Relaxed crystal structures

CuGaCOCl4 (P-1), relaxed in r2SCAN+D4:
{"group": "P-1", "cell": {"a": 6.942, "b": 6.708, "c": 8.537, "alpha": 69.73, "beta": 85.82, "gamma": 87.08}, "sites": [["Cu", "2i", 0.2439, 0.0249, 0.2257], ["Ga", "2i", 0.2499, 0.2173, 0.7629], ["C", "2i", 0.2609, 0.291, 0.228], ["O", "2i", 0.2782, 0.4528, 0.2381], ["Cl", "2i", 0.0145, 0.1838, 0.6141], ["Cl", "2i", 0.219, 0.5025, 0.8219], ["Cl", "2i", 0.2547, 0.9261, 0.989], ["Cl", "2i", 0.4832, 0.7932, 0.3905]]}

CuGaO2 (R-3m), relaxed in r2SCAN+D4:
{"group": "R-3m", "cell": {"a": 2.954, "c": 17.12}, "sites": [["Cu", "3a", 0, 0, 0], ["Ga", "3b", 0, 0, 0.5], ["O", "6c", 0, 0, 0.1078]]}

CuGaF4 (P21/c), relaxed in r2SCAN+D4:
{"group": "P2_1/c", "cell": {"a": 6.593, "b": 4.958, "c": 5.228, "beta": 114.66}, "sites": [["Ga", "2a", 0, 0, 0], ["Cu", "2d", 0.5, 0, 0.5], ["F", "4e", 0.9284, 0.3129, 0.1564], ["F", "4e", 0.299, 0.1054, 0.1374]]}

CuGa2F7 (C2/c), relaxed in r2SCAN+D4:
{"group": "C2/c", "cell": {"a": 19.192, "b": 4.917, "c": 5.215, "beta": 92.99}, "sites": [["Cu", "4d", 0.25, 0.25, 0.5], ["Ga", "8f", 0.0927, 0.2521, 0.2375], ["F", "4e", 0, 0.1266, 0.25], ["F", "8f", 0.1861, 0.36, 0.2357], ["F", "8f", 0.0694, 0.5633, 0.4285], ["F", "8f", 0.1156, 0.9373, 0.0487]]}

CuGa(CN)4 (P-43m), relaxed in r2SCAN+D4:
{"group": "P-43m", "cell": {"a": 5.684}, "sites": [["Cu", "1a", 0, 0, 0], ["Ga", "1b", 0.5, 0.5, 0.5], ["C", "4e", 0.1928, 0.1928, 0.1928], ["N", "4e", 0.311, 0.311, 0.311]]}

CuGaAlF7 (P-1), relaxed in r2SCAN+D4:
{"group": "P-1", "cell": {"a": 9.862, "b": 4.885, "c": 5.112, "alpha": 90.02, "beta": 92.46, "gamma": 76.56}, "sites": [["Cu", "1f", 0.5, 0, 0.5], ["Cu", "1e", 0.5, 0.5, 0], ["Ga", "2i", 0.1827, 0.1653, 0.2409], ["Al", "2i", 0.1843, 0.6614, 0.7414], ["F", "2i", 0.9952, 0.1431, 0.2507], ["F", "2i", 0.3716, 0.1721, 0.2372], ["F", "2i", 0.3636, 0.4783, 0.7397], ["F", "2i", 0.1436, 0.495, 0.4439], ["F", "2i", 0.1419, 0.3829, 0.9314], ["F", "2i", 0.2227, 0.8323, 0.0408], ["F", "2i", 0.2238, 0.9442, 0.552]]}

Li2CuGaF6 (Pnnm), relaxed in r2SCAN+D4:
{"group": "Pnnm", "cell": {"a": 5.094, "b": 5.141, "c": 8.118}, "sites": [["Li", "4e", 0, 0, 0.2128], ["Cu", "2c", 0, 0.5, 0], ["Ga", "2d", 0, 0.5, 0.5], ["F", "4g", 0.1738, 0.1803, 0], ["F", "8h", 0.1493, 0.2852, 0.3368]]}

Li3GaF6 (P21/c), relaxed in r2SCAN+D4:
{"group": "P2_1/n", "cell": {"a": 4.954, "b": 5.086, "c": 7.503, "beta": 89.56}, "sites": [["Ga", "2a", 0, 0, 0], ["Li", "2d", 0, 0, 0.5], ["Li", "4e", 0.4963, 0.0398, 0.2351], ["F", "4e", 0.8654, 0.9138, 0.2312], ["F", "4e", 0.1642, 0.3091, 0.0861], ["F", "4e", 0.3214, 0.822, 0.0558]]}

CuScGaF7 (P-1), relaxed in r2SCAN+D4:
{"group": "P-1", "cell": {"a": 10.135, "b": 5.147, "c": 5.416, "alpha": 90.02, "beta": 92.48, "gamma": 74.88}, "sites": [["Cu", "1f", 0.5, 0, 0.5], ["Cu", "1e", 0.5, 0.5, 0], ["Ga", "2i", 0.1928, 0.1512, 0.2374], ["Sc", "2i", 0.1881, 0.6515, 0.736], ["F", "2i", 0.0092, 0.1352, 0.249], ["F", "2i", 0.3769, 0.1589, 0.2406], ["F", "2i", 0.3855, 0.4516, 0.7385], ["F", "2i", 0.1478, 0.471, 0.4239], ["F", "2i", 0.1502, 0.3559, 0.9432], ["F", "2i", 0.2327, 0.8325, 0.0509], ["F", "2i", 0.2321, 0.9467, 0.5354]]}

CuGaAlF7 (Imma), relaxed in r2SCAN+D4:
{"group": "Imma", "cell": {"a": 7.019, "b": 10.196, "c": 6.89}, "sites": [["Cu", "4a", 0, 0, 0], ["Ga", "4b", 0, 0, 0.5], ["Al", "4c", 0.25, 0.25, 0.25], ["F", "4e", 0, 0.25, 0.1698], ["F", "8h", 0, 0.4316, 0.7449], ["F", "16j", 0.1931, 0.3745, 0.4257]]}

CuGaAlF7 (Cc), relaxed in r2SCAN+D4:
{"group": "Cc", "cell": {"a": 19.16, "b": 4.89, "c": 5.113, "beta": 92.35}, "sites": [["Cu", "4a", 0.25, 0.2551, 0.5], ["Ga", "4a", 0.0904, 0.2524, 0.247], ["Al", "4a", 0.9065, 0.2511, 0.2668], ["F", "4a", 0.9964, 0.1422, 0.2679], ["F", "4a", 0.1843, 0.356, 0.2365], ["F", "4a", 0.0675, 0.5728, 0.4292], ["F", "4a", 0.1126, 0.9295, 0.0653], ["F", "4a", 0.8162, 0.3426, 0.2613], ["F", "4a", 0.9248, 0.5314, 0.0474], ["F", "4a", 0.8885, 0.9686, 0.4846]]}
